Relaxed structures from a DFT study of B at the coincidence interface of Mo(110) with β-Si3N4(0001)

They can include metastable forms and reference structures, such as a clean host or a free molecule. Learned potentials proposed many of the starting structures, and made any amorphous part.

A slab (BMo90N64Si48), relaxed in r2SCAN with the first 43 atoms held:
203
Lattice="0 7.7175 0 -13.6428 0 0 0 0 36.51" pbc="T T F"
N -2.222 1.028 15.489
N -11.529 1.501 15.456
N -6.637 1.457 15.515
Si -1.19 2.458 15.539
N -9.056 4.964 15.523
N -4.761 5.199 15.489
N -13.46 5.405 15.544
Si -8.401 1.648 15.637
Si -4.013 3.615 15.604
N -2.261 3.849 15.639
Si -1.586 5.47 15.646
Si -10.848 7.625 15.613
Si -7.99 6.339 15.655
N -9.079 0.025 15.752
Si -12.052 2.371 16.849
Si -2.784 0.249 16.934
Si -5.623 1.343 16.92
N -0.108 2.521 16.851
Si -5.175 6.053 16.932
N -4.514 7.683 16.855
N -8.998 2.539 17.006
N -4.45 2.666 16.996
N -11.335 4.028 17.02
Si -9.538 4.213 17.011
Si -12.49 5.491 16.966
N -6.906 6.341 17.044
N -11.491 6.929 17.059
N -2.11 6.243 17.164
Mo -10.009 7.399 18.808
Mo -0.08 2.378 18.908
Mo -10.734 2.497 18.911
Mo -8.019 2.453 18.875
Mo -2.741 2.455 18.899
Mo -0.84 5.131 18.929
Mo -3.559 5.167 18.913
Mo -12.633 7.645 18.93
Mo -7.268 7.608 18.887
Mo -5.392 2.706 18.978
Mo -6.336 5.132 18.998
Mo -1.684 7.586 19.049
Mo -4.545 7.692 19.109
Mo -11.815 4.852 19.179
Mo -9.018 5.067 19.243
B -6.241 5.68 6.257
N -2.411 4.333 6.705
N -9.043 7.715 6.696
N -2.106 7.674 6.682
Si -4.069 3.734 6.757
N -5.12 5.259 6.821
N -11.502 1.395 6.911
N -6.652 1.501 6.891
N -9.123 4.945 6.935
Si -8.078 6.196 6.95
Si -8.238 1.472 7.141
Si -1.687 6.101 7.075
Si -10.716 0.014 7.152
N -0.097 5.216 7.17
Si -0.958 3.757 7.33
Si -2.837 0.081 8.237
Si -5.633 1.507 8.221
Si -12.08 2.26 8.221
N -4.614 0.066 8.257
N -0.247 2.551 8.279
N -4.492 2.886 8.259
N -11.428 3.892 8.256
Si -9.65 4.102 8.254
N -8.945 2.448 8.367
Si -12.452 5.299 8.375
Si -5.365 6.235 8.395
N -7.104 6.393 8.439
N -11.367 6.687 8.367
N -2.308 6.215 8.68
N -2.291 1 9.698
Si -1.248 2.375 9.744
Si -4.031 3.694 9.733
N -2.242 3.818 9.735
N -9.14 0.042 9.787
N -11.687 1.429 9.756
N -6.6 1.531 9.761
Si -8.37 1.654 9.823
N -9.143 4.888 9.797
N -4.857 5.265 9.759
Si -8.115 6.31 9.837
Si -10.903 7.575 9.833
N -13.419 5.362 9.862
Si -1.555 5.437 9.931
N -4.578 0.006 11.191
Si -2.812 0.178 11.173
Si -5.607 1.449 11.184
Si -12.132 2.286 11.188
N -0.254 2.406 11.189
N -4.523 2.847 11.194
N -11.403 3.888 11.243
Si -9.641 4.074 11.234
Si -5.319 6.12 11.219
N -8.877 2.484 11.264
Si -12.43 5.314 11.277
N -7.085 6.306 11.264
N -2.06 6.306 11.34
N -11.374 6.727 11.278
N -2.292 1.025 12.627
N -11.61 1.449 12.635
N -6.597 1.479 12.646
Si -1.237 2.438 12.637
N -4.82 5.251 12.647
N -9.089 0.035 12.74
Si -8.362 1.643 12.704
Si -4.032 3.668 12.66
N -2.271 3.862 12.686
N -9.113 4.915 12.681
N -13.426 5.344 12.719
Si -8.053 6.324 12.721
Si -10.847 7.58 12.708
Si -1.555 5.47 12.756
Si -12.104 2.324 14.047
N -4.566 0 14.109
Si -2.806 0.192 14.072
Si -5.608 1.429 14.08
N -0.226 2.447 14.063
N -4.521 2.812 14.111
Si -9.606 4.087 14.126
Si -12.42 5.352 14.133
Si -5.286 6.103 14.091
N -8.86 2.484 14.152
N -11.381 3.931 14.154
N -7.044 6.315 14.156
N -2.08 6.307 14.186
N -11.357 6.759 14.168
Mo -11.741 1.157 21.085
Mo -9.004 1.201 21.111
Mo -1.758 3.776 21.105
Mo -13.568 6.318 21.148
Mo -6.294 1.241 21.183
Mo -3.562 1.245 21.162
Mo -0.847 1.193 21.209
Mo -12.668 3.71 21.194
Mo -7.189 3.77 21.233
Mo -4.474 3.813 21.184
Mo -10.841 6.346 21.191
Mo -2.661 6.338 21.179
Mo -8.093 6.413 21.231
Mo -5.404 6.361 21.187
Mo -9.902 3.725 21.252
Mo -13.573 2.465 23.394
Mo -10.839 2.468 23.404
Mo -8.106 2.48 23.422
Mo -5.372 2.493 23.408
Mo -2.656 2.498 23.402
Mo -11.758 5.055 23.41
Mo -9.029 5.064 23.431
Mo -6.299 5.059 23.419
Mo -3.564 5.067 23.401
Mo -0.835 5.051 23.394
Mo -12.654 7.618 23.407
Mo -9.943 7.636 23.399
Mo -7.205 7.642 23.4
Mo -4.472 7.64 23.413
Mo -1.747 7.632 23.392
Mo -11.753 1.196 25.629
Mo -9.023 1.2 25.642
Mo -6.293 1.206 25.641
Mo -3.561 1.203 25.63
Mo -0.835 1.201 25.624
Mo -12.66 3.769 25.632
Mo -9.934 3.77 25.634
Mo -7.201 3.775 25.643
Mo -4.472 3.778 25.641
Mo -1.744 3.772 25.627
Mo -13.573 6.344 25.63
Mo -10.842 6.346 25.643
Mo -2.653 6.346 25.633
Mo -8.115 6.35 25.645
Mo -5.382 6.354 25.639
Mo -13.571 2.485 27.871
Mo -10.843 2.489 27.879
Mo -8.116 2.488 27.88
Mo -5.381 2.486 27.879
Mo -2.653 2.486 27.873
Mo -11.754 5.058 27.874
Mo -9.022 5.063 27.883
Mo -6.293 5.059 27.88
Mo -3.564 5.059 27.875
Mo -0.836 5.059 27.875
Mo -12.663 7.633 27.875
Mo -9.936 7.632 27.878
Mo -7.204 7.634 27.881
Mo -4.475 7.63 27.877
Mo -1.747 7.631 27.874
Mo -11.756 1.202 30.003
Mo -9.025 1.203 30.006
Mo -6.293 1.2 30.003
Mo -3.561 1.202 30.005
Mo -0.837 1.203 30.004
Mo -12.66 3.774 30.005
Mo -9.937 3.773 30.005
Mo -7.202 3.775 30.004
Mo -4.47 3.774 30.003
Mo -1.742 3.775 29.999
Mo -13.572 6.345 30.002
Mo -10.843 6.349 30.007
Mo -8.116 6.344 30.005
Mo -5.383 6.347 30.004
Mo -2.654 6.348 30.001

A slab (BMo90N64Si48, net moment 1 μB), relaxed in r2SCAN with the first 43 atoms held:
203
Lattice="0 7.7175 0 -13.6428 0 0 0 0 36.51" pbc="T T F"
N -2.222 1.028 15.489
N -11.529 1.501 15.456
N -6.637 1.457 15.515
Si -1.19 2.458 15.539
N -9.056 4.964 15.523
N -4.761 5.199 15.489
N -13.46 5.405 15.544
Si -8.401 1.648 15.637
Si -4.013 3.615 15.604
N -2.261 3.849 15.639
Si -1.586 5.47 15.646
Si -10.848 7.625 15.613
Si -7.99 6.339 15.655
N -9.079 0.025 15.752
Si -12.052 2.371 16.849
Si -2.784 0.249 16.934
Si -5.623 1.343 16.92
N -0.108 2.521 16.851
Si -5.175 6.053 16.932
N -4.514 7.683 16.855
N -8.998 2.539 17.006
N -4.45 2.666 16.996
N -11.335 4.028 17.02
Si -9.538 4.213 17.011
Si -12.49 5.491 16.966
N -6.906 6.341 17.044
N -11.491 6.929 17.059
N -2.11 6.243 17.164
Mo -10.009 7.399 18.808
Mo -0.08 2.378 18.908
Mo -10.734 2.497 18.911
Mo -8.019 2.453 18.875
Mo -2.741 2.455 18.899
Mo -0.84 5.131 18.929
Mo -3.559 5.167 18.913
Mo -12.633 7.645 18.93
Mo -7.268 7.608 18.887
Mo -5.392 2.706 18.978
Mo -6.336 5.132 18.998
Mo -1.684 7.586 19.049
Mo -4.545 7.692 19.109
Mo -11.815 4.852 19.179
Mo -9.018 5.067 19.243
Si -0.698 3.834 6.216
N -2.295 4.618 6.468
N -9.312 0.117 6.766
N -4.966 5.424 6.82
N -6.728 1.477 6.898
N -9.217 4.999 6.945
Si -11.176 7.449 6.888
Si -3.887 4.256 7.036
N -1.4 0.205 7.147
N -12.358 1.036 7.073
N -13.615 5.281 7.066
Si -8.316 1.477 7.157
Si -1.474 6.1 7.175
Si -8.423 6.378 7.179
B -0.222 1.049 7.4
Si -5.599 1.573 8.149
N -4.541 0.149 8.184
N -4.384 2.958 8.161
N -11.454 3.807 8.228
Si -5.366 6.235 8.206
N -0.294 2.247 8.335
Si -9.675 4.095 8.278
N -7.147 6.444 8.349
Si -2.791 0.168 8.408
Si -12.165 2.227 8.354
N -8.999 2.461 8.371
Si -12.477 5.234 8.365
N -11.397 6.611 8.426
N -2.328 6.242 8.641
N -6.577 1.575 9.716
Si -4.065 3.739 9.728
N -4.899 5.311 9.72
N -9.111 0.029 9.785
N -2.323 1.042 9.816
N -11.607 1.408 9.791
Si -8.36 1.656 9.816
Si -1.278 2.42 9.767
N -2.288 3.841 9.774
N -9.138 4.89 9.793
N -13.456 5.29 9.844
Si -8.084 6.312 9.835
Si -10.873 7.527 9.818
Si -1.591 5.421 9.92
N -4.591 0.02 11.193
Si -2.836 0.186 11.243
Si -5.613 1.467 11.166
Si -12.119 2.273 11.207
N -0.246 2.426 11.197
N -4.548 2.87 11.177
N -11.4 3.882 11.223
Si -9.636 4.072 11.237
Si -5.319 6.129 11.191
N -8.868 2.483 11.256
Si -12.443 5.301 11.265
N -7.082 6.309 11.254
N -2.067 6.314 11.33
N -11.375 6.709 11.277
N -11.61 1.442 12.645
N -6.601 1.479 12.633
Si -1.233 2.447 12.648
N -4.819 5.263 12.633
N -9.093 0.033 12.731
N -2.293 1.034 12.661
Si -8.363 1.64 12.702
Si -4.04 3.678 12.653
N -2.276 3.863 12.689
N -9.109 4.913 12.677
N -13.431 5.344 12.711
Si -8.053 6.326 12.717
Si -10.851 7.568 12.707
Si -1.561 5.469 12.751
N -4.568 0.001 14.108
Si -2.81 0.191 14.091
Si -5.612 1.431 14.076
Si -12.103 2.324 14.054
N -8.862 2.483 14.147
N -0.223 2.452 14.067
N -4.528 2.818 14.101
N -11.381 3.931 14.143
Si -9.605 4.087 14.128
Si -12.423 5.352 14.131
Si -5.286 6.102 14.087
N -7.045 6.315 14.149
N -2.081 6.306 14.183
N -11.358 6.755 14.167
Mo -11.741 1.158 21.085
Mo -9.004 1.202 21.11
Mo -1.758 3.776 21.105
Mo -13.568 6.318 21.148
Mo -6.293 1.242 21.183
Mo -3.561 1.245 21.162
Mo -0.846 1.194 21.208
Mo -12.668 3.71 21.194
Mo -7.189 3.771 21.232
Mo -4.473 3.814 21.184
Mo -10.84 6.347 21.19
Mo -2.661 6.339 21.179
Mo -8.093 6.414 21.231
Mo -5.403 6.361 21.187
Mo -9.902 3.726 21.252
Mo -13.571 2.466 23.394
Mo -10.838 2.469 23.404
Mo -8.105 2.481 23.422
Mo -5.371 2.494 23.407
Mo -2.654 2.499 23.402
Mo -11.757 5.056 23.41
Mo -9.027 5.065 23.43
Mo -6.297 5.06 23.419
Mo -3.563 5.068 23.401
Mo -0.834 5.052 23.394
Mo -12.653 7.62 23.406
Mo -9.942 7.637 23.399
Mo -7.204 7.644 23.4
Mo -4.471 7.641 23.413
Mo -1.746 7.633 23.392
Mo -11.751 1.198 25.629
Mo -9.02 1.202 25.642
Mo -6.291 1.207 25.641
Mo -3.559 1.205 25.629
Mo -0.833 1.202 25.624
Mo -12.658 3.771 25.632
Mo -9.932 3.772 25.634
Mo -7.199 3.777 25.643
Mo -4.47 3.779 25.641
Mo -1.742 3.774 25.627
Mo -13.571 6.346 25.63
Mo -10.84 6.348 25.643
Mo -2.65 6.348 25.633
Mo -8.113 6.352 25.645
Mo -5.38 6.356 25.639
Mo -13.568 2.487 27.87
Mo -10.841 2.491 27.879
Mo -8.113 2.49 27.879
Mo -5.378 2.488 27.878
Mo -2.65 2.488 27.873
Mo -11.751 5.06 27.873
Mo -9.02 5.065 27.882
Mo -6.291 5.061 27.88
Mo -3.561 5.061 27.874
Mo -0.833 5.061 27.875
Mo -12.66 7.635 27.875
Mo -9.934 7.634 27.878
Mo -7.201 7.636 27.881
Mo -4.472 7.632 27.877
Mo -1.745 7.633 27.874
Mo -11.753 1.204 30.003
Mo -9.022 1.206 30.005
Mo -6.29 1.202 30.003
Mo -3.558 1.205 30.005
Mo -0.834 1.205 30.003
Mo -12.657 3.777 30.005
Mo -9.934 3.775 30.004
Mo -7.199 3.777 30.004
Mo -4.467 3.777 30.003
Mo -1.739 3.777 29.999
Mo -13.569 6.348 30.002
Mo -8.113 6.347 30.005
Mo -5.38 6.349 30.004
Mo -10.84 6.351 30.006
Mo -2.651 6.351 30.001
